Relaxed structures: Fm-3m Pd(111) on Pm-3m HoRh(100)

5 cells of Pd(111) on 3 of HoRh(100), with [1-21] along [011]; the film is strained by +3.9% and +0.0% in the plane and −1.6% along its normal. The learned potential PET-MAD placed the film on the substrate, for up to three pairs of terminations. DFT then relaxed up to 6 Å on each side of the interface, with the rest of the substrate held and the rest of the film rigid, and the same atoms of each slab alone.

The interface (Ho12Pd30Rh12), relaxed in r2SCAN+rVV10:
54
Lattice="3.3742 3.3742 0 -6.7485 3.3742 0 0 0 38.4" pbc="T T F"
Rh -1.692 1.681 6.745
Rh -5.066 5.055 6.745
Rh -1.692 5.055 6.745
Ho -3.378 3.368 8.076
Ho -0.004 3.368 8.076
Ho -3.378 6.742 8.076
Rh -1.69 1.685 9.859
Rh 1.685 1.685 9.859
Rh -1.69 5.059 9.859
Ho 0 0 11.501
Ho -3.374 3.374 11.501
Ho 0 3.374 11.501
Rh -1.687 1.687 13.188
Rh 1.687 1.687 13.188
Rh -1.687 5.061 13.188
Ho -3.378 3.374 14.894
Ho -0.005 3.373 14.889
Ho 3.37 3.375 14.894
Rh -1.706 1.677 16.552
Rh 1.679 1.691 16.557
Rh -1.693 5.061 16.555
Ho 0.006 0.009 18.328
Ho -0.061 3.33 18.304
Ho -3.384 3.393 18.328
Pd -4.828 2.633 20.485
Pd -4.166 5.338 20.48
Pd -0.069 1.407 20.602
Pd -2.014 3.357 20.607
Pd 0.678 4.104 20.638
Pd 1.133 2.493 22.839
Pd -3.634 3.832 22.792
Pd -0.909 4.534 22.845
Pd -2.944 6.518 22.788
Pd -1.564 1.837 22.884
Pd -3.117 2.287 25.044
Pd 2.298 3.622 25.04
Pd -5.143 4.289 25.02
Pd -2.451 4.97 25.022
Pd -0.399 2.963 25.054
Pd 0.092 1.412 27.219
Pd -4.632 2.762 27.219
Pd -1.933 3.437 27.219
Pd 0.767 4.111 27.219
Pd -3.957 5.461 27.219
Pd -1.445 1.903 29.395
Pd 1.254 2.578 29.395
Pd -6.169 3.252 29.395
Pd -3.47 3.927 29.395
Pd -0.771 4.602 29.395
Pd -2.978 2.393 31.605
Pd -0.278 3.068 31.605
Pd 2.421 3.743 31.605
Pd -5.002 4.418 31.605
Pd -2.303 5.093 31.605

The strained slab of Fm-3m Pd(111) alone (Pd30), relaxed in r2SCAN+rVV10:
30
Lattice="3.3742 3.3742 0 -6.7485 3.3742 0 0 0 24" pbc="T T F"
Pd -0.079 1.305 6.521
Pd -4.804 2.654 6.52
Pd -2.104 3.33 6.518
Pd 0.598 4.005 6.519
Pd -4.129 5.355 6.519
Pd -1.607 1.805 8.731
Pd 1.094 2.48 8.731
Pd -3.63 3.831 8.73
Pd -0.931 4.504 8.728
Pd -2.955 6.53 8.731
Pd -3.138 2.297 10.912
Pd -0.44 2.971 10.912
Pd 2.262 3.646 10.912
Pd -5.162 4.321 10.912
Pd -2.461 4.996 10.91
Pd 0.05 1.433 13.095
Pd -4.674 2.782 13.095
Pd -1.975 3.457 13.095
Pd 0.725 4.132 13.095
Pd -3.999 5.482 13.095
Pd -1.488 1.923 15.272
Pd 1.212 2.598 15.272
Pd -6.212 3.273 15.272
Pd -3.512 3.948 15.272
Pd -0.813 4.623 15.272
Pd -3.02 2.414 17.482
Pd -0.32 3.089 17.482
Pd 2.379 3.764 17.482
Pd -5.044 4.439 17.482
Pd -2.345 5.113 17.482

The interface (Ho12Pd30Rh12), relaxed in r2SCAN+rVV10:
54
Lattice="3.3742 3.3742 0 -6.7485 3.3742 0 0 0 38.4" pbc="T T F"
Ho 0 0.001 6.916
Ho -3.374 3.375 6.916
Ho 0 3.375 6.916
Rh -1.69 1.685 8.498
Rh 1.685 1.686 8.498
Rh -1.69 5.06 8.498
Ho 0.004 0.003 10.292
Ho -3.37 3.377 10.292
Ho 0.004 3.378 10.292
Rh -1.687 1.687 12.002
Rh 1.687 1.687 12.002
Rh -1.687 5.061 12.002
Ho 0 0 13.69
Ho -3.374 3.374 13.69
Ho 0 3.374 13.69
Rh -1.715 1.672 15.279
Rh -5.042 5.077 15.284
Rh -1.7 5.067 15.288
Ho -0.073 3.328 17.005
Ho -6.681 3.422 17.108
Ho -3.409 3.39 17.125
Rh -1.81 1.576 18.332
Rh 1.726 1.888 18.329
Rh -1.653 4.987 18.349
Pd -1.044 2.907 20.425
Pd -5.896 4.058 20.429
Pd -3.208 4.81 20.438
Pd -3.704 2.171 20.48
Pd 1.59 3.46 20.506
Pd -0.593 1.289 22.664
Pd -2.606 3.311 22.679
Pd 0.083 3.983 22.697
Pd -4.655 5.304 22.679
Pd -1.945 5.986 22.658
Pd -2.113 1.753 24.872
Pd 0.583 2.427 24.873
Pd -4.144 3.774 24.868
Pd -1.449 4.457 24.874
Pd -3.467 6.478 24.859
Pd -3.647 2.235 27.05
Pd -0.948 2.91 27.05
Pd 1.752 3.585 27.05
Pd -5.671 4.26 27.05
Pd -2.972 4.934 27.05
Pd -0.46 1.376 29.227
Pd -5.184 2.726 29.227
Pd -2.485 3.4 29.227
Pd 0.215 4.075 29.227
Pd -4.509 5.425 29.227
Pd -1.993 1.867 31.436
Pd 0.707 2.541 31.436
Pd -4.017 3.891 31.436
Pd -1.318 4.566 31.436
Pd -3.342 6.59 31.436
